Relaxed structures: amorphous Ge33Se34S33

A learned potential made each cell by melting and quenching, and DFT then relaxed it at 0 K.

A cell of the glass, with its volume free (33 Ge, 33 S and 34 Se atoms), relaxed in r2SCAN+rVV10:
100
Lattice="14.6372 0 0 0 14.6372 0 0 0 14.6372" pbc="T T T"
Ge 10.287 11.503 0.033
S 14.099 3.718 0.08
Ge 10.345 6.63 0.113
Se 7.252 0.742 0.514
S 5.927 11.36 0.524
S 4.038 8.202 0.671
Ge 13.837 1.606 0.8
Ge 4.176 12.739 0.788
Se 4.165 2.545 0.948
S 9.026 9.857 0.893
S 1.079 0.423 0.963
Se 12.427 7.083 1.229
S 2.282 11.616 1.17
Se 10.11 13.436 1.339
Se 1.27 6.031 1.354
Ge 7.667 4.824 1.807
Se 8.706 6.952 1.784
Ge 12.546 9.376 1.847
Ge 5.546 1.045 2.05
S 4.575 13.727 2.704
Se 9.071 3.244 2.976
S 13.589 12.795 2.981
Se 13.104 1.947 3.06
Se 14.613 9.508 3.128
Ge 11.375 12.476 3.104
Ge 1.045 7.408 3.232
S 11.063 10.236 3.315
Se 2.746 3.423 3.631
Se 6.07 5.191 3.556
S 3.192 7.735 3.822
Ge 13.947 0.027 4.144
S 5.973 1.431 4.242
S 1.512 14.473 4.202
Ge 7.203 3.278 4.398
Se 8.279 13.242 4.64
S 14.63 6.187 4.806
Se 10.54 13.783 4.9
Ge 2.087 1.726 5.193
Ge 1.469 4.599 5.21
S 8.955 9.781 5.859
Ge 3.382 7.627 6.008
Se 5.632 8.287 6.119
Se 12.903 11.044 6.246
S 13.251 0.186 6.298
S 0.485 2.945 6.273
Ge 8.322 11.81 6.503
S 3.625 1.004 6.639
S 3.294 5.318 6.596
Se 9.041 6.591 6.62
S 7.489 3.198 6.657
Se 9.638 2.949 7.018
Se 1.584 8.584 7.105
S 6.173 11.939 7.054
Ge 13.923 12.901 7.284
S 1.501 12.589 7.365
Ge 9.213 8.649 7.774
Ge 5.823 9.901 7.871
Ge 10.203 5.067 7.966
Se 12.576 5.139 8.018
Ge 2.288 14.552 8.078
Ge 11.5 11.263 8.167
S 9.625 12.502 8.171
Ge 2.958 5.155 8.933
S 0.725 1.221 9.027
Se 11.199 9.061 9.019
Ge 2.731 8.691 9.167
Se 4.044 10.626 9.226
Se 7.518 9.163 9.348
S 0.803 5.263 9.401
Se 12.914 12.715 9.431
S 3.942 3.307 9.628
Se 4.282 6.962 9.649
S 3.631 14.439 9.889
S 9.876 5.414 10.173
Ge 2.482 1.672 10.338
Ge 12.099 5.14 10.349
S 0.985 8.885 10.504
Ge 0.691 6.741 11.11
S 12.747 3.173 11.163
Se 13.041 6.858 11.737
Se 1.783 2.086 12.526
S 3.556 10.512 12.471
Se 9.399 11.474 12.469
Se 0.612 12.766 12.53
Se 2.337 5.968 12.623
S 10.065 7.751 12.813
Se 6.577 8.492 12.752
Ge 12.356 3.299 13.376
Ge 8.656 9.393 13.386
Ge 1.83 14.569 13.543
S 4.001 14.033 13.615
Ge 1.784 11.057 13.716
Ge 5.948 2.458 13.814
Se 12.184 0.964 13.864
Se 0.409 9.116 13.935
Se 10.287 4.325 13.989
Ge 4.992 9.742 13.974
S 7.017 4.522 14.384
Ge 2.126 7.549 14.396
Se 12.595 10.857 14.62

A cell of the glass, with its volume free (33 Ge, 33 S and 34 Se atoms), relaxed in r2SCAN+rVV10:
100
Lattice="14.3528 0 0 0 14.3528 0 0 0 14.3528" pbc="T T T"
Ge 10.182 13.612 0.07
Ge 10.48 5.761 0.31
S 14.279 7.421 0.509
Se 1.286 12.453 0.463
S 6.603 0.951 1.044
Se 4.945 11.817 1.048
Ge 13.457 12.372 1.335
S 2.73 5.824 1.376
Ge 6.832 13.109 1.41
S 9.436 4.23 1.547
S 10.297 0.649 1.803
Se 3.118 9.144 1.816
Se 11.14 7.226 2.081
S 6.879 8.806 2.144
Se 6.009 4.069 2.281
Se 13.795 4.174 2.265
Ge 0.674 6.235 2.291
Ge 1.809 10.955 2.264
Se 13.751 10.297 2.67
Ge 5.111 10.257 2.976
Ge 6.313 1.85 3.067
Se 13.063 13.808 3.166
Ge 9.941 5.57 3.27
Se 7.646 12.608 3.586
Ge 9.164 0.027 3.66
Se 2.71 3.818 4.006
Ge 6.841 7.75 4.042
Ge 4.855 4.824 4.188
Se 4.669 0.606 4.293
S 8.219 1.945 4.277
S 4.735 7.014 4.422
Se 0.593 7.174 4.396
S 10.328 10.341 4.365
Ge 14.08 12.048 4.386
Se 2.077 11.941 4.466
S 8.303 6.159 4.67
S 11.411 4.654 4.761
S 10.565 14.144 5.405
Ge 3.87 2.438 5.578
Ge 0.577 5.01 5.82
Ge 10.931 11.978 5.775
S 5.599 3.782 6.032
Se 6.927 9.178 5.995
Ge 9.222 9.527 6.176
S 13.102 11.747 6.346
Se 10.219 3.799 6.394
Se 2.467 6.149 6.998
Se 10.833 7.783 6.993
Se 2.307 2.108 7.316
Se 9.633 11.337 7.649
Se 13.136 5.425 7.676
Ge 9.872 5.657 7.863
S 7.656 5.636 8.041
Se 7.908 2.278 8.411
S 0.31 8.779 8.397
S 4.758 14.24 8.473
Se 8.506 0.011 8.555
Se 1.248 12.821 8.63
S 13.385 1.511 8.883
Ge 0.113 6.624 9.141
Ge 3.659 1.677 9.24
Se 2.156 5.499 9.233
Se 3.465 9.861 9.428
Ge 10.481 8.196 9.455
Se 5.088 7.182 9.634
S 8.388 8.864 9.696
Ge 6.534 13.841 9.756
Ge 7.385 6.861 9.889
Ge 0.511 0.242 10
Se 4.827 3.623 10.024
S 10.59 6.025 9.991
S 11.589 9.886 10.339
S 6.847 11.715 10.286
Ge 13.719 9.171 10.359
Ge 2.04 11.464 10.402
Se 12.788 2.857 10.532
Ge 6.926 2.638 10.578
S 2.198 1.394 10.917
Ge 4.927 10.845 11.041
S 13.604 7.116 11.181
S 6.547 0.708 11.62
S 0.409 10.599 11.7
Se 13.581 13.573 11.69
S 3.499 12.372 11.854
S 8.336 3.676 12.012
Ge 4.727 7.528 11.974
Ge 7.7 5.805 12.103
Se 2.415 7.806 12.201
Ge 12.464 1.21 12.27
Se 10.174 0.666 12.518
S 5.799 9.416 12.534
S 0.988 4.402 12.933
S 11.912 4.872 13.216
Se 5.61 5.777 13.255
Se 9.205 7.204 13.282
Ge 1.625 6.337 13.864
Se 8.285 12.277 14.086
S 13.442 1.676 14.231
S 11.846 12.059 14.222
Ge 13.632 3.893 14.294

A cell of the glass, with its volume free (33 Ge, 33 S and 34 Se atoms), relaxed in r2SCAN+rVV10:
100
Lattice="14.6754 0 0 0 14.6754 0 0 0 14.6754" pbc="T T T"
Se 0.835 6.792 0.06
Se 3.453 0.633 0.315
Ge 8.672 4.391 0.306
Se 11.568 7.27 0.302
S 13.361 3.825 0.49
S 4.342 6.382 0.729
S 14.197 10.151 0.927
Ge 5.461 14.181 0.872
Se 8.015 6.47 1.219
S 5.373 11.986 1.324
Ge 6.068 5.146 1.36
Se 9.922 2.986 1.755
Ge 0.405 8.326 1.812
Se 12.71 13.209 2.347
Ge 2.379 0.298 2.376
S 0.531 1.575 2.509
S 2.469 8.841 2.511
Ge 11.802 7.668 2.645
Ge 3.42 6.836 2.722
Ge 12.963 10.881 2.657
S 1.852 12.822 2.658
S 11.036 9.781 2.783
S 6.179 0.166 2.885
Se 2.104 4.918 3.118
Se 5.879 3.693 3.216
Ge 6.31 12.618 3.259
S 8.482 12.185 3.396
Se 13.915 7.404 3.632
Ge 14.607 13.045 3.791
Se 10.399 6.292 3.988
Se 3.406 1.055 4.401
Se 4.99 7.325 4.413
S 14.224 10.953 4.516
Ge 1.105 1.486 4.692
Ge 5.586 5.117 5.068
Se 5.208 11.832 5.226
Ge 2.174 4.773 5.469
S 14.613 14.442 5.541
Se 10.037 7.925 5.639
Ge 8.591 12.017 5.613
S 0.576 3.27 5.942
S 7.502 5.86 5.983
Se 6.879 10.37 6.091
Se 10.774 11.49 6.137
S 4.114 4.152 6.454
Se 1.58 6.858 6.453
S 7.857 13.866 6.689
S 9.625 3.087 6.874
S 12.759 5.753 6.908
Se 11.28 0.094 7.366
Ge 11.156 7.145 7.606
Ge 8.397 4.745 7.714
Se 2.952 13.579 7.83
Ge 14.641 6.143 8.045
Ge 4.816 8.449 7.965
Ge 9.713 10.108 7.971
Se 13.762 12.001 8.126
Ge 9.215 13.763 8.446
Se 14.537 1.15 8.593
Ge 10.381 1.983 8.684
Se 11.783 9.021 8.841
Ge 13.026 14.088 8.93
S 9.696 6.05 8.964
S 6.86 7.905 8.978
Ge 1.297 12.416 8.954
Se 6.746 3.956 9.235
S 0.446 4.304 9.215
Se 1.976 10.122 9.223
S 3.721 6.557 9.338
Se 4.287 10.583 9.354
S 8.741 0.876 9.709
Se 9.758 11.903 9.711
Ge 5.946 6.093 9.827
S 0.072 7.55 9.791
Se 6.337 13.551 10.062
Se 11.675 3.225 10.205
Ge 3.79 13.839 10.28
Se 3.242 1.655 10.536
Ge 1.065 0.878 10.647
S 12.075 14.081 10.94
Ge 0.27 5.65 10.986
Se 0.932 13.226 11.198
Se 7.128 9.778 11.547
Ge 3.623 6.735 11.629
Ge 12.488 1.477 11.659
Ge 4.764 10.141 11.743
S 13 5.672 12.105
S 5.717 6.119 12.054
S 14.602 1.998 12.225
Se 2.153 5.029 12.308
Ge 6.394 12.951 12.312
Se 3.03 8.77 12.627
S 4.371 12.009 12.856
S 7.787 11.33 12.97
S 10.05 4.455 13.236
S 11.412 1.126 13.593
Se 6.867 0.104 13.743
Ge 13.368 5.887 14.323
Ge 11.323 3.127 14.538
S 6.628 3.582 14.528

A cell of the glass, with its volume free (33 Ge, 33 S and 34 Se atoms), relaxed in r2SCAN+rVV10:
100
Lattice="14.2636 0 0 0 14.2636 0 0 0 14.2636" pbc="T T T"
Ge 8.178 2.63 0.032
Ge 11.663 12.017 0.093
S 7.896 12.065 0.15
Se 5.162 0.109 0.279
Se 12.973 5.243 0.302
Se 8.023 7.926 0.331
Ge 5.673 12.026 0.425
S 6.35 3.833 0.472
S 1.023 0.776 0.683
Se 2.537 5.045 0.862
Ge 8.73 10.128 0.891
Ge 10.558 0.369 1.018
Se 12.136 2.064 1.321
Ge 3.181 0.805 1.4
S 8.556 1.167 1.671
Ge 1.115 8.879 1.751
Ge 3.084 3.144 2.222
S 4.941 10.901 2.183
Se 11.334 12.805 2.308
Se 13.326 7.851 2.421
Ge 8.267 7.758 2.679
S 1.085 10.933 2.662
Se 2.874 7.941 3.042
S 8.694 9.926 3.103
S 6.277 7.017 3.34
Se 2.735 13.93 3.425
Se 9.947 6.283 3.526
Se 4.908 3.621 3.69
Ge 4.531 12.44 3.739
S 1.494 2.856 3.819
Ge 2.164 9.834 4.283
S 6.35 13.665 4.251
Ge 13.469 7.985 4.823
Ge 3.2 3.11 5.245
S 9.501 12.386 5.19
Se 13.371 5.664 5.472
Ge 6.51 7.118 5.543
Se 3.722 11.128 5.527
Ge 10.05 7.454 5.589
Se 11.609 9.22 5.595
S 0.796 9.139 5.911
Ge 7.443 12.8 5.981
S 8.141 8.526 6.082
S 3.827 1.316 6.476
S 2.565 4.805 6.529
Se 4.53 7.981 6.497
S 0.181 1.269 6.612
S 6.469 5.093 6.571
S 12.866 12.19 6.702
Ge 10.708 12.698 7.044
S 6.519 11.18 7.239
Ge 4.441 5.759 7.272
S 10.996 0.599 7.579
Se 10.201 6.251 7.602
Ge 12.509 5.759 7.698
S 7.753 14.207 7.707
Ge 13.101 14.16 7.744
Ge 2.048 0.903 7.771
S 2.192 12.955 8.205
S 12.604 3.702 8.64
Ge 7.826 12.217 8.756
S 13.816 7.176 8.862
Se 10.008 11.336 8.85
Se 5.844 2.323 9.256
Se 8.957 3.596 9.355
Se 1.867 2.378 9.601
Se 4.013 5.626 9.578
S 7.549 7.365 9.911
Se 4.567 9.42 10.005
S 13.405 13.939 9.951
Ge 1.018 12.734 10.095
Se 0.707 10.372 10.212
Ge 11.114 3.887 10.324
Ge 5.398 7.254 10.529
Ge 3.953 1.928 10.61
S 7.049 12.465 10.812
Ge 7.295 3.092 10.963
Ge 13.34 6.652 11.005
Se 4.213 13.878 11.021
Se 11.043 6.052 11.18
Se 8.158 8.962 11.329
Ge 6.239 10.446 11.317
Se 0.974 5.294 11.534
S 11.866 2.431 11.84
Se 2.185 13.398 12.061
Se 7.945 1.294 12.363
Se 12.657 8.47 12.366
S 3.863 3.185 12.454
Ge 0.195 9.959 12.513
Ge 5.793 4.347 12.587
Se 5.226 6.658 12.816
Se 0.84 1.989 13.118
S 4.879 10.683 13.079
S 10.696 13.7 13.24
Ge 0.721 4.328 13.721
Ge 11.576 3.491 13.806
Se 1.887 8.795 13.768
Se 13.98 11.925 13.768
S 9.542 4.38 14.01
S 10.717 10.034 14.122

A cell of the glass, with its volume free (33 Ge, 33 S and 34 Se atoms), relaxed in r2SCAN+rVV10:
100
Lattice="14.2719 0 0 0 14.2719 0 0 0 14.2719" pbc="T T T"
Se 7.368 2.168 0.013
Se 5.145 8.682 0.037
S 11.424 11.459 0.198
Se 8.025 12.523 0.263
Ge 10.304 13.412 0.356
Ge 5.452 3.758 0.634
Se 2.75 5.541 0.648
Se 1.006 10.871 0.574
Se 4.387 13.754 0.657
S 13.774 7.449 1.011
S 13.725 14.18 0.982
Ge 13.326 11.983 1.229
Ge 4.194 7.183 1.585
Se 12.255 5.029 1.837
S 7.92 8.961 1.893
Ge 7.616 6.76 1.988
Se 11.301 2.854 2.067
Ge 1.24 6.635 2.15
S 10.4 0.119 2.38
S 4.478 2.727 2.621
Ge 7.692 12.308 2.571
Ge 4.907 0.626 2.712
Se 11.36 8.578 2.937
Ge 12.582 14.171 2.926
S 5.672 6.265 2.96
Se 2.672 8.337 2.97
S 5.796 11.238 3.039
S 7.207 0.33 3.112
Se 8.812 5.376 3.425
Ge 10.99 6.284 3.408
S 13.074 12.055 3.481
Ge 9.236 9.348 3.633
S 9.487 11.599 3.678
Se 0.389 5.083 3.769
Se 13.159 1.598 4.42
S 3.853 13.971 4.437
Ge 5.191 12.23 4.968
S 2.12 5.107 5.212
Se 9.524 1.496 5.323
Ge 7.369 0.56 5.442
Se 11.525 5.972 5.722
Se 8.34 8.519 5.68
S 14.171 0.162 5.892
Se 0.779 8.356 5.963
Se 3.805 10.678 6.022
Se 5.767 2.056 6.292
Se 7.048 12.689 6.37
S 11.587 9.794 6.48
Ge 10.438 7.899 6.6
Ge 1.212 6.228 6.919
Se 8.699 4.377 7.134
S 10.87 13.111 7.17
Ge 10.336 0.986 7.503
Ge 13.563 9.424 7.451
S 14.22 11.537 7.616
S 11.933 2.555 7.721
Ge 13.769 1.251 7.807
S 13.699 5.267 7.908
Se 1.605 2.283 8.071
Ge 7.199 2.759 8.07
Ge 4.277 11.069 8.343
Se 6.237 6.796 8.631
Ge 12.468 12.518 8.621
Se 2.693 5.901 8.763
Ge 8.524 5.985 8.846
Se 3.547 13.274 8.828
Se 10.225 7.553 8.935
Se 2.675 9.43 8.97
S 6.318 10.558 9.02
Se 8.526 1.034 9.06
Ge 0.993 4.28 9.192
S 13.56 8.352 9.413
S 5.514 3.186 9.524
S 13.412 14.248 9.618
S 11.409 11.276 10.151
Ge 6.194 5.12 10.377
Ge 5.592 8.814 10.401
S 8.368 4.978 10.836
Ge 13.122 10.032 10.823
Ge 2.241 10.118 11.187
Ge 3.839 13.266 11.18
S 0.478 11.475 11.268
Se 0.604 3.597 11.422
S 5.93 14.041 11.557
S 7.585 8.627 11.656
Se 1.989 0.126 12.061
S 5.014 5.838 12.095
S 3.998 11.19 12.065
Se 11.361 4.112 12.411
Se 13.449 5.163 12.441
Se 1.929 8.096 12.392
S 12.513 8.931 12.665
Se 10.569 0.69 12.931
Ge 6.554 7.268 13.025
S 4.114 2.619 13.142
Ge 5.635 0.986 13.379
Ge 0.194 8.926 13.765
Ge 12.276 2.307 13.868
Ge 2.459 1.232 14.237
S 7.985 6.015 14.191

A cell of the glass, with its volume free (33 Ge, 33 S and 34 Se atoms), relaxed in r2SCAN+rVV10:
100
Lattice="14.3963 0 0 0 14.3963 0 0 0 14.3963" pbc="T T T"
Ge 13.657 0.212 0.395
Se 11.206 4.04 0.513
S 1.581 5.479 0.61
Se 8.83 9.246 0.618
S 2.921 0.597 0.651
Ge 8.947 3.67 1.034
Ge 2.389 7.512 0.984
Se 3.836 11.43 0.966
S 14.312 2.215 1.156
Se 11.448 0.224 1.291
S 7.863 5.634 1.368
S 0.151 12.775 1.375
S 4.497 7.839 1.685
Ge 2.32 13.125 1.73
Se 5.026 3.62 1.83
Ge 12.213 2.399 1.912
Ge 9.216 7.321 1.872
Ge 3.825 1.656 2.407
S 11.346 7.078 2.545
Se 1.26 8.911 2.539
Ge 3.518 9.657 2.552
S 8.742 2.311 2.788
Ge 8.801 10.241 2.838
Se 7.077 11.701 2.914
S 5.556 0.428 3.123
Ge 6.538 2.435 3.255
Se 11.026 10.904 3.262
S 8.395 8.117 3.917
S 2.93 12.862 3.873
Se 2.242 2.217 4.08
Se 12.789 2.964 4.157
Se 2.995 5.805 4.255
Ge 10.43 7.165 4.582
S 4.436 9.78 4.563
S 13.82 10.846 4.936
S 9.559 5.164 4.958
Ge 2.409 0.177 5.24
S 6.217 3.18 5.319
Se 0.952 5.739 5.337
Ge 4.008 7.712 5.349
Ge 6.207 12.275 5.327
Ge 11.668 10.485 5.499
Ge 11.087 3.66 5.648
S 7.635 14.088 5.699
S 0.338 14.247 6.056
S 5.932 7.016 6.308
Ge 6.17 1.2 6.383
Se 9.715 1.939 6.404
Se 11.426 8.246 6.373
Ge 0.38 12.051 6.554
Se 7.382 10.505 6.688
Se 2.627 11.459 6.915
Se 4.027 0.295 7.012
Se 10.99 12.021 7.153
S 2.902 8.032 7.259
S 12.205 4.481 7.395
Ge 1.434 4.916 7.568
Se 0.918 2.625 7.893
Se 3.724 4.436 7.994
Ge 4.502 6.657 8.003
Ge 8.565 3.116 8.145
Se 8.212 5.483 8.14
Ge 8.905 11.384 8.201
S 6.737 1.873 8.453
Ge 13.11 2.803 8.678
Se 13.892 11.487 8.681
Se 0.353 6.678 8.822
Se 12.453 0.536 8.869
Ge 1.82 11.469 9.15
S 8.625 13.394 9.207
S 11.285 6.769 9.875
S 9.774 3.091 10.04
S 5.16 7.264 10.034
Se 8.91 9.739 9.981
S 5.64 11.877 9.95
Ge 9.579 5.308 10.07
Se 2.599 9.518 10.179
S 2.578 13.282 10.283
Ge 13.228 5.78 10.41
S 13.15 3.602 10.762
Se 5.739 3.679 10.834
S 11.623 12.166 11.027
Ge 7.159 10.825 11.209
Ge 9.606 13.111 11.23
Ge 12.241 14.325 11.198
Ge 4.238 10.811 11.327
S 2.301 4.925 11.36
Ge 4.445 5.579 11.353
S 10.33 0.652 12.088
Se 8.807 6.09 12.152
Se 2.804 12.443 12.323
Se 14.205 0.306 12.447
S 13.569 6.518 12.492
S 5.742 9.623 12.482
Ge 7.004 4.599 12.597
Se 8.138 12.249 12.828
Ge 1.35 6.244 12.877
Se 2.282 8.393 13.189
Se 5.351 6.083 13.473
Se 7.684 2.651 13.733
